Relaxed structures from a DFT study of these cases:
- a Si dangling bond (backed by three Si, a model of the Pb1 centre) with B in place of the Si near the interface of Si4O5N2 on Si(001)
- a Si dangling bond (backed by three Si, a model of the Pb1 centre) near the interface of Si4O5N2 on Si(001)

They can include metastable forms and reference structures, such as a clean host or a free molecule. Learned potentials proposed many of the starting structures, and made any amorphous part.

A periodic cell (BH5N22O54Si153, charge -2), relaxed in r2SCAN:
235
Lattice="11.5491 0 0 0 11.5491 0 -0.5436 -0.5228 28.8671" pbc="T T T"
O 10.943 7.334 0.165
O 0.401 11.33 0.281
O 3.31 11.319 0.314
Si 10.31 11.404 0.506
Si 9.302 3.837 0.577
O 5.023 6.036 0.568
Si 2.191 3.602 0.666
Si 4.371 7.527 0.703
Si 4.944 11.251 0.653
Si 5.189 3.302 0.841
Si 9.497 7.454 1.021
Si 1.851 11.269 1.118
B 2.518 7.487 1.43
O 5.537 8.081 1.735
Si 9.569 1.779 1.809
Si 1.828 5.685 1.937
Si 5.437 5.28 2.005
Si 9.568 9.576 1.977
Si 5.483 1.47 2.135
Si 1.845 1.798 2.205
Si 9.398 5.515 2.229
Si 1.86 9.202 2.224
Si 5.532 9.633 2.273
Si 7.585 1.719 3.251
Si 11.373 1.842 3.399
Si 7.382 5.614 3.377
Si 11.453 5.566 3.38
Si 7.616 9.633 3.376
Si 3.631 5.599 3.485
Si 11.416 9.42 3.453
Si 3.689 1.73 3.622
Si 3.659 9.549 3.69
Si 7.495 3.657 4.71
Si 7.502 7.599 4.699
Si 11.399 11.411 4.741
Si 7.591 -0.079 4.8
Si 11.4 3.71 4.818
Si 11.364 7.489 4.792
Si 3.711 3.701 4.895
Si 3.695 7.522 4.868
Si 3.645 11.436 5.017
Si 9.43 3.7 6.125
Si 9.419 7.524 6.122
Si 1.756 3.681 6.215
Si 5.65 3.666 6.202
Si 1.736 7.528 6.183
Si 5.639 7.552 6.176
Si 1.684 11.423 6.237
Si 5.661 11.415 6.199
Si 9.502 11.419 6.156
Si 9.471 1.783 7.529
Si 5.651 5.618 7.536
Si 9.431 5.619 7.52
Si 1.715 9.467 7.527
Si 5.628 9.477 7.538
Si 9.454 9.47 7.493
Si 1.738 1.777 7.586
Si 5.641 1.758 7.57
Si 1.748 5.62 7.561
Si 3.691 1.747 8.9
Si 7.554 1.746 8.919
Si 11.374 1.774 8.934
Si 3.702 5.626 8.902
Si 7.541 5.622 8.931
Si 11.361 5.621 8.913
Si 3.658 9.488 8.862
Si 7.549 9.486 8.897
Si 11.363 9.483 8.895
Si 3.693 3.669 10.249
Si 3.668 7.587 10.249
Si -0.17 -0.161 10.303
Si 3.668 -0.171 10.274
Si 7.539 -0.164 10.311
Si -0.165 3.686 10.284
Si 7.531 3.671 10.259
Si -0.167 7.581 10.262
Si 7.541 7.576 10.268
Si 1.78 3.649 11.626
Si 9.444 3.637 11.606
Si 5.607 3.679 11.614
Si 1.755 7.554 11.644
Si 9.47 7.602 11.619
Si 5.593 7.653 11.6
Si 1.77 -0.174 11.676
Si 5.575 -0.163 11.651
Si 9.464 -0.16 11.679
Si 9.489 5.608 12.834
Si 5.547 5.687 12.839
Si 5.568 1.754 13.007
Si 1.762 5.582 12.953
Si 1.753 1.75 13.055
Si 9.446 1.756 13.053
Si 1.808 9.457 13.069
Si 5.624 9.52 13.101
Si 9.457 9.489 13.073
Si 7.523 5.767 14.041
Si -0.206 5.436 14.249
Si 3.701 5.67 14.306
Si -0.18 1.709 14.442
Si 7.482 1.723 14.383
Si 3.682 1.81 14.436
Si -0.144 9.413 14.401
Si 3.717 9.455 14.521
Si 7.562 9.616 14.517
Si 7.331 3.856 15.293
Si -0.121 7.359 15.534
Si 7.531 7.539 15.592
Si 3.617 3.805 15.75
Si -0.187 -0.239 15.811
Si 3.738 -0.105 15.817
Si -0.257 3.614 15.839
Si 3.736 7.471 15.874
Si 7.623 -0.023 16.057
Si 9.071 3.856 16.753
Si 5.626 4.444 16.804
Si 9.487 7.081 16.777
Si 5.783 6.791 16.949
Si 1.688 6.874 16.93
Si 1.747 0.173 17.026
H 1.726 1.671 17.064
Si 1.706 4.375 17.065
Si 5.582 -0.049 17.313
N 9.283 5.425 17.428
Si 9.679 -0.041 17.475
O 8.307 2.761 17.797
O 1.369 7.839 18.239
O 5.363 10.109 18.23
N 5.65 1.336 18.443
O 6.039 3.948 18.36
N 9.766 7.632 18.426
O 10.238 1.117 18.541
O 6.282 6.974 18.516
O 9.473 10.24 18.479
Si 6.901 2.595 18.612
O 1.98 3.713 18.562
Si 9.692 6.005 18.958
Si 1.839 -0.057 19.361
Si 9.381 8.937 19.429
O 11.121 5.439 19.479
N 3.554 -0.107 19.631
O 3.409 8.665 19.585
Si 4.423 9.937 19.566
Si 1.798 8.371 19.695
Si 4.537 1.316 19.8
Si 7.131 7.061 19.893
Si 10.862 1.324 20.041
N 1.04 1.487 19.962
Si 1.919 3.038 20.036
N 7.794 8.664 20.028
O 7.402 2.312 20.12
N 8.48 5.926 20.143
N 1.177 9.988 20.062
N 3.48 2.521 20.583
O 1.347 7.101 20.694
O 7.556 -0.309 20.829
Si 0.435 5.7 20.832
O 10.363 9.026 20.776
O 5.405 9.702 20.831
O 10.594 -0.004 20.917
O 10.141 2.502 20.903
H 6.138 6.836 20.946
O 1.322 4.295 20.987
Si 7.01 9.736 21.088
Si 7.044 1.18 21.245
Si -0.111 10.197 21.188
N 5.364 1.153 21.355
Si 9.005 5.651 21.751
H 2.896 0.516 22.096
Si 3.875 1.604 22.085
N 10.744 5.869 22.05
O 8.619 4.157 22.238
Si 9.248 2.673 22.273
O 7.99 1.653 22.467
O 8.081 6.692 22.583
O 7.309 9.264 22.622
O 0.531 10.389 22.675
O 5.624 7.44 23.401
Si 7.215 7.815 23.352
O 10.167 2.445 23.57
O 3.951 2.042 23.654
H 1.347 4.878 23.741
Si 10.951 6.185 23.739
O 10.752 7.776 24.046
Si 0.992 10.9 24.173
N 0.865 5.529 24.347
O 2.495 -0.048 24.37
H 7.071 4.378 24.371
O 3.204 8.061 24.364
O 9.644 5.55 24.484
O 0.033 0.558 24.644
Si 4.689 7.499 24.728
Si 3.569 1.047 24.932
Si 10.467 1.677 24.959
N 7.816 7.752 24.953
N 0.856 9.484 25.116
N 7.109 4.954 25.2
Si 10.876 8.769 25.331
O 4.891 0.264 25.443
O 4.597 6.004 25.384
Si 8.378 6.091 25.352
O 9.766 9.934 25.418
O 9.182 0.929 25.606
Si 2.18 8.521 25.565
N 5.347 8.584 25.885
O 10.98 2.802 25.982
Si 1.356 5.59 26.012
N 7.247 10.544 26.036
O 3.013 1.977 26.128
Si 7.027 8.822 26.079
Si 5.73 5.141 26.203
O 1.813 7.118 26.303
Si 8.875 11.019 26.252
O 2.482 4.495 26.402
O 2.951 9.478 26.595
Si 5.905 -0.098 26.682
O 10.861 7.918 26.695
N 5.096 3.665 26.803
Si 3.395 3.301 27.033
N -0.002 5.274 27.017
N 8.863 6.162 26.971
Si 4.388 9.093 27.217
O 6.467 1.284 27.317
Si -0.393 3.63 27.358
O 6.282 6.044 27.447
Si 10.456 6.529 27.44
O 7.444 8.381 27.589
O 9.221 11.005 27.834
N 5.092 10.513 27.905
Si 6.072 2.744 27.95
Si 7.622 6.795 27.992
O 0.745 2.856 28.18
O 4.115 7.887 28.233
O 9.894 3.599 28.328
O 7.443 3.43 28.462
N 3.187 2.984 28.732

A periodic cell (BH5N22O54Si153), relaxed in HSE06:
235
Lattice="11.5491 0 0 0 11.5491 0 -0.5436 -0.5228 28.8671" pbc="T T T"
O 10.971 7.318 0.155
O 0.396 11.307 0.338
O 3.314 11.31 0.344
Si 10.302 11.394 0.522
Si 9.313 3.821 0.571
O 5.017 6.041 0.591
Si 2.218 3.589 0.665
Si 4.394 7.532 0.726
Si 4.951 11.244 0.65
Si 5.19 3.3 0.834
Si 9.526 7.441 1.001
Si 1.859 11.277 1.129
B 2.502 7.492 1.484
Si 9.576 1.774 1.822
O 5.483 8.064 1.826
Si 5.452 5.273 2.014
Si 1.826 5.663 1.983
Si 9.57 9.56 1.978
Si 5.487 1.469 2.138
Si 1.842 1.801 2.222
Si 9.412 5.508 2.221
Si 1.844 9.23 2.277
Si 5.532 9.643 2.294
Si 7.59 1.714 3.26
Si 11.368 1.848 3.414
Si 7.4 5.612 3.383
Si 11.443 5.569 3.414
Si 7.621 9.626 3.385
Si 3.671 5.61 3.519
Si 11.39 9.419 3.486
Si 3.695 1.733 3.628
Si 3.678 9.557 3.723
Si 7.497 3.656 4.71
Si 7.507 7.597 4.703
Si 7.584 -0.081 4.804
Si 11.393 3.707 4.842
Si 11.361 7.49 4.815
Si 11.387 11.421 4.758
Si 3.685 3.701 4.903
Si 3.715 7.535 4.902
Si 3.628 11.447 5.034
Si 9.42 3.704 6.138
Si 9.414 7.525 6.135
Si 1.744 3.685 6.236
Si 5.643 3.681 6.194
Si 1.738 7.532 6.191
Si 5.658 7.558 6.196
Si 5.654 11.414 6.199
Si 9.49 11.425 6.165
Si 1.667 11.431 6.251
Si 9.462 1.786 7.539
Si 5.654 5.622 7.55
Si 9.424 5.622 7.533
Si 1.714 9.473 7.535
Si 9.45 9.475 7.502
Si 1.726 1.779 7.605
Si 5.622 1.765 7.566
Si 1.749 5.627 7.579
Si 5.627 9.486 7.553
Si 3.684 1.752 8.909
Si 7.541 1.755 8.915
Si 11.363 1.779 8.945
Si 3.703 5.631 8.912
Si 7.54 5.626 8.943
Si 11.356 5.63 8.922
Si 3.655 9.496 8.866
Si 7.547 9.493 8.906
Si 11.36 9.485 8.898
Si 3.664 7.596 10.248
Si -0.173 -0.16 10.303
Si 3.664 -0.167 10.277
Si 7.53 -0.154 10.309
Si -0.173 3.693 10.285
Si 3.689 3.674 10.252
Si 7.527 3.674 10.26
Si -0.172 7.587 10.266
Si 7.536 7.582 10.271
Si 9.439 3.642 11.607
Si 1.774 3.658 11.626
Si 5.604 3.68 11.616
Si 1.75 7.561 11.647
Si 9.465 7.609 11.622
Si 5.587 7.661 11.601
Si 1.766 -0.169 11.679
Si 5.571 -0.159 11.653
Si 9.46 -0.151 11.676
Si 9.484 5.614 12.831
Si 5.541 5.692 12.831
Si 5.567 1.759 13.009
Si 9.446 1.763 13.05
Si 1.759 5.588 12.953
Si 1.749 1.758 13.052
Si 1.804 9.463 13.073
Si 5.62 9.524 13.103
Si 9.449 9.496 13.069
Si 7.517 5.775 14.027
Si -0.211 5.442 14.24
Si 3.7 5.67 14.295
Si -0.182 1.714 14.434
Si 7.483 1.725 14.375
Si 3.677 1.812 14.428
Si -0.152 9.422 14.395
Si 3.715 9.457 14.518
Si 7.557 9.626 14.511
Si 7.333 3.863 15.275
Si -0.125 7.363 15.526
Si 7.532 7.542 15.578
Si 3.615 3.809 15.735
Si -0.186 -0.23 15.803
Si 3.732 -0.101 15.809
Si -0.264 3.621 15.826
Si 3.743 7.466 15.859
Si 7.617 -0.011 16.053
Si 9.065 3.862 16.744
Si 5.627 4.445 16.787
Si 9.482 7.074 16.772
Si 5.789 6.795 16.945
Si 1.694 6.874 16.916
Si 1.745 0.191 17.015
H 1.73 1.69 17.006
Si 1.707 4.371 17.055
Si 5.57 -0.038 17.311
N 9.284 5.425 17.421
Si 9.677 -0.035 17.473
O 8.293 2.753 17.758
O 1.395 7.832 18.224
O 5.353 10.12 18.212
O 6.038 3.946 18.331
N 5.638 1.347 18.422
N 9.749 7.636 18.407
O 9.462 10.233 18.446
O 10.236 1.115 18.535
O 1.978 3.712 18.542
O 6.295 6.975 18.501
Si 6.896 2.593 18.594
Si 9.687 6.015 18.955
Si 1.841 -0.046 19.352
Si 9.377 8.943 19.415
O 11.117 5.457 19.47
N 3.554 -0.096 19.611
O 3.417 8.674 19.571
Si 4.424 9.949 19.557
Si 1.811 8.375 19.68
Si 4.533 1.327 19.788
N 1.041 1.493 19.941
Si 7.136 7.072 19.888
Si 10.865 1.32 20.036
Si 1.918 3.045 20.023
N 7.795 8.674 20.021
N 1.187 9.992 20.038
O 7.406 2.302 20.091
N 8.482 5.939 20.141
N 3.475 2.525 20.57
O 1.352 7.109 20.675
O 10.375 9.029 20.743
O 7.554 -0.306 20.842
Si 0.437 5.712 20.818
O 5.408 9.714 20.815
O 10.611 -0.012 20.901
O 10.146 2.484 20.912
H 6.135 6.849 20.935
O 1.322 4.308 20.961
Si 7.008 9.741 21.086
Si 7.042 1.187 21.232
Si -0.098 10.191 21.168
N 5.363 1.168 21.332
Si 9.013 5.657 21.747
N 10.752 5.885 22.042
H 2.901 0.518 22.084
Si 3.877 1.608 22.071
O 8.644 4.16 22.228
Si 9.25 2.67 22.275
O 7.977 1.672 22.454
O 8.08 6.683 22.587
O 7.297 9.252 22.615
O 0.545 10.371 22.657
Si 7.21 7.808 23.346
O 5.622 7.433 23.409
O 3.964 2.028 23.645
O 10.147 2.43 23.586
H 1.428 4.993 23.7
Si 10.954 6.188 23.731
O 10.744 7.775 24.049
Si 0.998 10.885 24.153
N 0.862 5.524 24.345
O 2.493 -0.049 24.362
H 7.083 4.366 24.382
O 3.211 8.042 24.377
O 9.654 5.551 24.481
O 0.025 0.53 24.624
Si 4.696 7.486 24.736
Si 3.576 1.036 24.917
Si 10.472 1.651 24.959
N 7.806 7.745 24.953
N 0.866 9.469 25.105
N 7.125 4.946 25.207
Si 8.385 6.093 25.338
Si 10.886 8.76 25.331
O 4.887 0.245 25.447
O 4.616 5.996 25.399
O 9.769 9.911 25.456
O 9.195 0.909 25.629
Si 2.18 8.501 25.567
N 5.346 8.568 25.905
O 11.008 2.757 25.998
Si 1.36 5.575 26.001
O 3.036 1.971 26.121
Si 7.028 8.812 26.085
N 7.249 10.533 26.057
Si 5.751 5.136 26.206
O 1.829 7.096 26.315
Si 8.88 11.005 26.27
O 2.485 4.485 26.407
O 2.942 9.449 26.614
Si 5.901 -0.109 26.679
O 10.893 7.902 26.693
N 5.109 3.662 26.811
Si 3.409 3.294 27.015
N 0.004 5.254 27.009
N 8.877 6.164 26.96
Si 4.384 9.087 27.221
O 6.45 1.269 27.33
Si -0.395 3.614 27.351
Si 10.47 6.516 27.423
O 6.299 6.023 27.466
O 7.444 8.368 27.595
Si 6.074 2.733 27.946
N 5.087 10.504 27.913
O 9.224 10.996 27.859
Si 7.641 6.786 27.977
O 0.721 2.868 28.233
O 9.881 3.588 28.31
O 4.103 7.911 28.285
O 7.435 3.4 28.5
N 3.195 2.979 28.726

A periodic cell (BH5N22O54Si153, charge -1, net moment 1 μB), relaxed in HSE06:
235
Lattice="11.5491 0 0 0 11.5491 0 -0.5436 -0.5228 28.8671" pbc="T T T"
O 10.944 7.316 0.165
O 0.389 11.342 0.326
O 3.308 11.326 0.345
Si 10.302 11.404 0.528
Si 9.306 3.829 0.583
O 5.007 6.046 0.602
Si 2.196 3.621 0.679
Si 4.353 7.538 0.736
Si 4.94 11.245 0.658
Si 5.176 3.31 0.845
Si 9.506 7.446 1.015
Si 1.848 11.274 1.141
B 2.491 7.51 1.401
Si 9.576 1.781 1.833
O 5.509 8.072 1.795
Si 5.424 5.284 2.025
Si 1.856 5.699 1.963
Si 9.572 9.567 1.989
Si 5.481 1.472 2.14
Si 1.851 1.808 2.219
Si 9.407 5.512 2.237
Si 1.861 9.21 2.235
Si 5.518 9.633 2.294
Si 7.586 1.717 3.263
Si 11.38 1.85 3.415
Si 7.385 5.61 3.385
Si 11.466 5.568 3.39
Si 7.612 9.631 3.382
Si 3.63 5.572 3.519
Si 11.42 9.421 3.467
Si 3.696 1.724 3.638
Si 3.645 9.555 3.709
Si 7.502 3.656 4.717
Si 7.502 7.598 4.7
Si 11.4 11.416 4.749
Si 7.589 -0.081 4.806
Si 11.408 3.715 4.832
Si 11.367 7.489 4.798
Si 3.72 3.686 4.915
Si 3.697 7.519 4.866
Si 3.649 11.433 5.033
Si 9.435 3.704 6.132
Si 9.419 7.525 6.122
Si 1.763 3.678 6.228
Si 5.659 3.662 6.213
Si 1.741 7.528 6.182
Si 5.639 7.552 6.176
Si 1.682 11.429 6.244
Si 5.664 11.416 6.207
Si 9.503 11.423 6.158
Si 9.474 1.784 7.535
Si 5.657 5.621 7.542
Si 9.43 5.623 7.526
Si 1.716 9.47 7.526
Si 5.629 9.476 7.543
Si 9.455 9.471 7.494
Si 1.735 1.776 7.6
Si 5.643 1.755 7.584
Si 1.753 5.623 7.569
Si 3.692 1.748 8.908
Si 7.559 1.748 8.923
Si 11.373 1.775 8.942
Si 3.707 5.628 8.906
Si 7.544 5.625 8.935
Si 11.362 5.627 8.915
Si 3.657 9.492 8.86
Si 7.551 9.487 8.898
Si 11.365 9.483 8.893
Si 3.694 3.672 10.248
Si 3.669 7.594 10.243
Si -0.168 -0.164 10.301
Si 3.669 -0.172 10.274
Si 7.54 -0.164 10.31
Si -0.168 3.691 10.282
Si 7.535 3.674 10.258
Si -0.166 7.584 10.26
Si 7.543 7.579 10.268
Si 9.445 3.642 11.606
Si 1.779 3.656 11.623
Si 5.61 3.678 11.613
Si 1.755 7.559 11.643
Si 9.472 7.606 11.62
Si 5.593 7.658 11.597
Si 1.771 -0.173 11.677
Si 5.577 -0.162 11.65
Si 9.467 -0.158 11.677
Si 9.491 5.612 12.83
Si 5.547 5.69 12.83
Si 1.752 1.755 13.049
Si 5.572 1.756 13.006
Si 9.45 1.76 13.047
Si 1.763 5.586 12.951
Si 1.808 9.46 13.072
Si 5.625 9.521 13.101
Si 9.457 9.492 13.07
Si 7.523 5.773 14.026
Si -0.205 5.441 14.241
Si 3.705 5.669 14.294
Si -0.178 1.713 14.433
Si 7.487 1.724 14.374
Si 3.681 1.811 14.426
Si -0.146 9.419 14.397
Si 3.72 9.455 14.517
Si 7.562 9.623 14.51
Si 7.338 3.862 15.276
Si -0.12 7.361 15.529
Si 7.538 7.539 15.578
Si 3.618 3.807 15.735
Si -0.184 -0.231 15.803
Si 3.734 -0.103 15.807
Si -0.26 3.619 15.826
Si 3.747 7.464 15.859
Si 7.619 -0.014 16.053
Si 9.068 3.862 16.746
Si 5.629 4.444 16.785
Si 9.487 7.072 16.774
Si 5.794 6.794 16.943
Si 1.699 6.873 16.918
Si 1.748 0.188 17.016
H 1.733 1.688 17.014
Si 1.71 4.369 17.056
Si 5.571 -0.038 17.31
N 9.289 5.424 17.425
Si 9.679 -0.037 17.473
O 8.295 2.754 17.762
O 1.398 7.83 18.227
O 5.353 10.12 18.212
O 6.039 3.945 18.331
N 5.639 1.347 18.424
N 9.754 7.635 18.411
O 9.467 10.233 18.449
O 10.237 1.114 18.537
O 1.98 3.713 18.546
O 6.3 6.974 18.5
Si 6.896 2.592 18.594
Si 9.69 6.014 18.959
Si 1.841 -0.048 19.354
Si 9.38 8.942 19.418
O 11.119 5.458 19.477
N 3.555 -0.097 19.611
O 3.417 8.674 19.574
Si 4.424 9.949 19.557
Si 1.812 8.373 19.684
Si 4.533 1.327 19.79
N 1.041 1.492 19.944
Si 7.138 7.072 19.889
Si 10.865 1.319 20.039
Si 1.918 3.045 20.026
N 7.796 8.675 20.02
N 1.187 9.991 20.041
O 7.405 2.302 20.092
N 8.483 5.94 20.143
N 3.475 2.525 20.573
O 1.353 7.109 20.68
O 10.377 9.03 20.746
O 7.554 -0.305 20.84
Si 0.436 5.713 20.829
O 5.409 9.715 20.814
O 10.611 -0.014 20.901
O 10.145 2.483 20.913
H 6.132 6.85 20.93
O 1.319 4.305 20.965
Si 7.009 9.741 21.088
Si 7.042 1.187 21.233
Si -0.096 10.191 21.175
N 5.363 1.168 21.333
Si 9.01 5.661 21.753
N 10.748 5.887 22.048
H 2.903 0.513 22.081
Si 3.877 1.606 22.076
O 8.64 4.161 22.222
Si 9.249 2.672 22.278
O 7.977 1.672 22.454
O 8.07 6.692 22.575
O 7.296 9.255 22.615
O 0.546 10.375 22.66
O 5.616 7.438 23.405
Si 7.204 7.811 23.351
O 3.96 2.031 23.644
O 10.146 2.435 23.586
H 1.327 4.858 23.741
Si 10.949 6.187 23.743
O 10.757 7.772 24.067
Si 0.995 10.891 24.163
N 0.854 5.513 24.346
O 2.49 -0.04 24.361
H 7.074 4.37 24.386
O 3.21 8.056 24.373
O 9.632 5.556 24.467
O 0.022 0.54 24.62
Si 4.692 7.495 24.738
Si 3.574 1.043 24.926
Si 10.468 1.658 24.966
N 7.804 7.75 24.951
N 0.864 9.479 25.113
N 7.112 4.952 25.208
Si 8.376 6.096 25.347
O 4.886 0.252 25.444
O 4.609 6.003 25.396
Si 10.887 8.764 25.35
O 9.768 9.916 25.462
O 9.192 0.91 25.626
Si 2.181 8.507 25.57
N 5.345 8.581 25.898
O 10.998 2.769 25.996
Si 1.35 5.574 26.007
O 3.03 1.978 26.122
Si 7.024 8.819 26.085
N 7.245 10.54 26.055
Si 5.739 5.14 26.212
O 1.81 7.099 26.29
Si 8.875 11.008 26.278
O 2.476 4.483 26.4
O 2.945 9.445 26.62
Si 5.895 -0.104 26.687
O 10.887 7.909 26.71
N 5.099 3.668 26.816
Si 3.398 3.299 27.032
N -0.007 5.256 27.014
N 8.872 6.17 26.963
Si 4.388 9.082 27.233
O 6.443 1.28 27.327
Si -0.4 3.616 27.362
Si 10.465 6.52 27.44
O 6.296 6.029 27.462
O 7.445 8.374 27.59
N 5.083 10.511 27.914
O 9.21 11.005 27.864
Si 6.062 2.739 27.959
Si 7.633 6.792 27.984
O 0.721 2.862 28.224
O 9.872 3.586 28.313
O 4.149 7.899 28.278
O 7.428 3.403 28.506
N 3.181 2.986 28.733

A periodic cell (BH5N22O54Si153, charge -2), relaxed in HSE06:
235
Lattice="11.5491 0 0 0 11.5491 0 -0.5436 -0.5228 28.8671" pbc="T T T"
O 10.944 7.32 0.161
O 0.395 11.329 0.308
O 3.303 11.31 0.333
Si 10.307 11.402 0.529
Si 9.303 3.825 0.583
O 5.027 6.044 0.59
Si 2.19 3.607 0.675
Si 4.376 7.532 0.736
Si 4.935 11.247 0.662
Si 5.173 3.311 0.848
Si 9.503 7.448 1.018
Si 1.847 11.267 1.137
B 2.527 7.486 1.481
Si 9.574 1.777 1.83
O 5.546 8.087 1.755
Si 5.43 5.283 2.023
Si 1.826 5.68 1.956
Si 9.573 9.569 1.989
Si 5.476 1.473 2.137
Si 1.851 1.801 2.215
Si 9.398 5.512 2.23
Si 1.861 9.207 2.254
Si 5.533 9.638 2.289
Si 7.582 1.719 3.257
Si 11.379 1.845 3.411
Si 7.383 5.612 3.385
Si 11.449 5.565 3.391
Si 7.62 9.633 3.386
Si 3.626 5.61 3.497
Si 11.414 9.42 3.471
Si 3.693 1.734 3.633
Si 3.663 9.555 3.707
Si 7.497 3.656 4.716
Si 7.504 7.598 4.705
Si 7.594 -0.077 4.807
Si 11.403 3.712 4.829
Si 11.365 7.487 4.803
Si 11.402 11.415 4.751
Si 3.716 3.707 4.903
Si 3.696 7.528 4.88
Si 3.65 11.444 5.03
Si 9.431 3.701 6.13
Si 9.419 7.524 6.129
Si 1.761 3.684 6.22
Si 5.654 3.667 6.21
Si 1.737 7.529 6.19
Si 5.642 7.553 6.182
Si 1.686 11.426 6.244
Si 5.667 11.417 6.207
Si 9.505 11.423 6.162
Si 9.474 1.785 7.535
Si 5.655 5.619 7.541
Si 9.433 5.619 7.524
Si 1.718 9.469 7.53
Si 5.633 9.479 7.542
Si 9.456 9.472 7.495
Si 1.741 1.78 7.59
Si 5.647 1.759 7.576
Si 1.751 5.622 7.566
Si 3.695 1.747 8.902
Si 7.559 1.746 8.923
Si 11.377 1.777 8.936
Si 3.706 5.629 8.904
Si 7.544 5.623 8.934
Si 11.364 5.623 8.915
Si 3.661 9.49 8.862
Si 7.553 9.489 8.899
Si 11.365 9.486 8.895
Si 3.697 3.671 10.247
Si 3.671 7.59 10.248
Si -0.167 -0.159 10.303
Si 3.671 -0.17 10.274
Si 7.543 -0.163 10.313
Si -0.162 3.689 10.284
Si 7.535 3.672 10.259
Si -0.164 7.584 10.26
Si 7.545 7.579 10.268
Si 5.579 -0.163 11.649
Si 9.448 3.639 11.603
Si 1.784 3.652 11.623
Si 5.611 3.678 11.61
Si 1.757 7.558 11.641
Si 9.474 7.607 11.617
Si 5.596 7.657 11.597
Si 1.772 -0.172 11.675
Si 9.469 -0.158 11.678
Si 9.495 5.611 12.826
Si 5.549 5.688 12.828
Si 1.766 5.585 12.947
Si 1.756 1.753 13.05
Si 5.572 1.756 13.002
Si 9.45 1.759 13.048
Si 1.81 9.459 13.066
Si 5.627 9.521 13.099
Si 9.46 9.491 13.07
Si 7.526 5.769 14.026
Si -0.201 5.44 14.242
Si 3.707 5.669 14.295
Si -0.177 1.714 14.434
Si 7.486 1.724 14.375
Si 3.685 1.811 14.427
Si -0.142 9.416 14.398
Si 3.719 9.454 14.515
Si 7.565 9.619 14.512
Si 7.336 3.861 15.279
Si -0.117 7.36 15.53
Si 7.537 7.535 15.577
Si 3.62 3.807 15.736
Si -0.186 -0.232 15.801
Si 3.736 -0.103 15.806
Si -0.256 3.62 15.828
Si 3.746 7.466 15.859
Si 7.62 -0.018 16.05
Si 9.071 3.86 16.744
Si 5.63 4.445 16.786
Si 9.487 7.073 16.768
Si 5.793 6.79 16.939
Si 1.7 6.87 16.915
Si 1.746 0.191 17.012
H 1.727 1.69 17.032
Si 1.711 4.374 17.051
Si 5.573 -0.041 17.306
N 9.287 5.424 17.427
Si 9.678 -0.036 17.466
O 8.298 2.758 17.774
O 1.397 7.828 18.23
O 5.356 10.122 18.222
O 6.036 3.944 18.338
N 5.64 1.343 18.429
N 9.752 7.636 18.412
O 10.235 1.114 18.539
O 1.979 3.717 18.549
O 6.295 6.978 18.503
O 9.471 10.239 18.456
Si 6.896 2.594 18.593
Si 9.688 6.015 18.955
Si 1.839 -0.047 19.346
Si 9.381 8.944 19.414
O 11.115 5.457 19.48
N 3.552 -0.097 19.619
O 3.416 8.675 19.583
Si 4.423 9.95 19.56
Si 1.809 8.374 19.683
Si 4.532 1.326 19.789
N 1.039 1.494 19.946
Si 7.137 7.074 19.883
Si 10.864 1.32 20.035
Si 1.916 3.046 20.023
N 7.797 8.677 20.021
N 1.185 9.991 20.042
O 7.4 2.305 20.097
N 8.481 5.942 20.143
N 3.473 2.525 20.574
O 1.351 7.109 20.685
O 10.374 9.031 20.749
O 7.552 -0.305 20.845
Si 0.435 5.713 20.827
O 5.407 9.715 20.82
O 10.611 -0.01 20.906
O 10.143 2.484 20.912
H 6.137 6.855 20.932
O 1.319 4.306 20.97
Si 7.008 9.74 21.086
Si 7.037 1.188 21.233
Si -0.098 10.193 21.171
N 5.359 1.167 21.336
Si 9.008 5.661 21.749
N 10.746 5.887 22.048
H 2.898 0.512 22.083
Si 3.872 1.605 22.073
O 8.638 4.162 22.223
Si 9.245 2.671 22.273
O 7.972 1.673 22.455
O 8.069 6.688 22.581
O 7.296 9.254 22.615
O 0.542 10.377 22.66
Si 7.202 7.811 23.349
O 5.613 7.44 23.405
O 3.955 2.03 23.643
O 10.142 2.431 23.583
H 1.345 4.892 23.729
Si 10.944 6.189 23.74
O 10.746 7.775 24.06
Si 0.99 10.892 24.161
N 0.851 5.521 24.345
O 2.483 -0.038 24.362
H 7.073 4.372 24.38
O 3.205 8.05 24.37
O 9.632 5.556 24.471
O 0.016 0.539 24.624
Si 4.689 7.493 24.738
Si 3.569 1.044 24.925
Si 10.46 1.657 24.964
N 7.799 7.75 24.951
N 0.858 9.477 25.108
N 7.11 4.952 25.203
Si 8.373 6.096 25.346
Si 10.88 8.764 25.345
O 4.879 0.249 25.444
O 4.608 5.999 25.391
O 9.762 9.916 25.457
O 9.184 0.909 25.623
Si 2.176 8.507 25.566
N 5.338 8.576 25.9
O 10.985 2.773 25.991
Si 1.348 5.577 26.007
O 3.027 1.981 26.12
Si 7.017 8.818 26.085
N 7.239 10.538 26.054
Si 5.738 5.138 26.21
O 1.808 7.102 26.294
Si 8.869 11.007 26.279
O 2.477 4.487 26.395
O 2.941 9.456 26.604
Si 5.888 -0.107 26.688
O 10.882 7.906 26.702
N 5.097 3.667 26.813
Si 3.396 3.302 27.032
N -0.01 5.257 27.011
N 8.868 6.17 26.961
Si 4.376 9.083 27.232
O 6.434 1.277 27.324
Si -0.402 3.615 27.36
Si 10.46 6.519 27.438
O 6.295 6.034 27.454
O 7.441 8.374 27.589
N 5.077 10.505 27.913
O 9.211 11.002 27.861
Si 6.059 2.738 27.962
Si 7.632 6.792 27.987
O 0.73 2.859 28.202
O 9.877 3.586 28.316
O 4.101 7.891 28.262
O 7.434 3.398 28.488
N 3.179 2.993 28.731
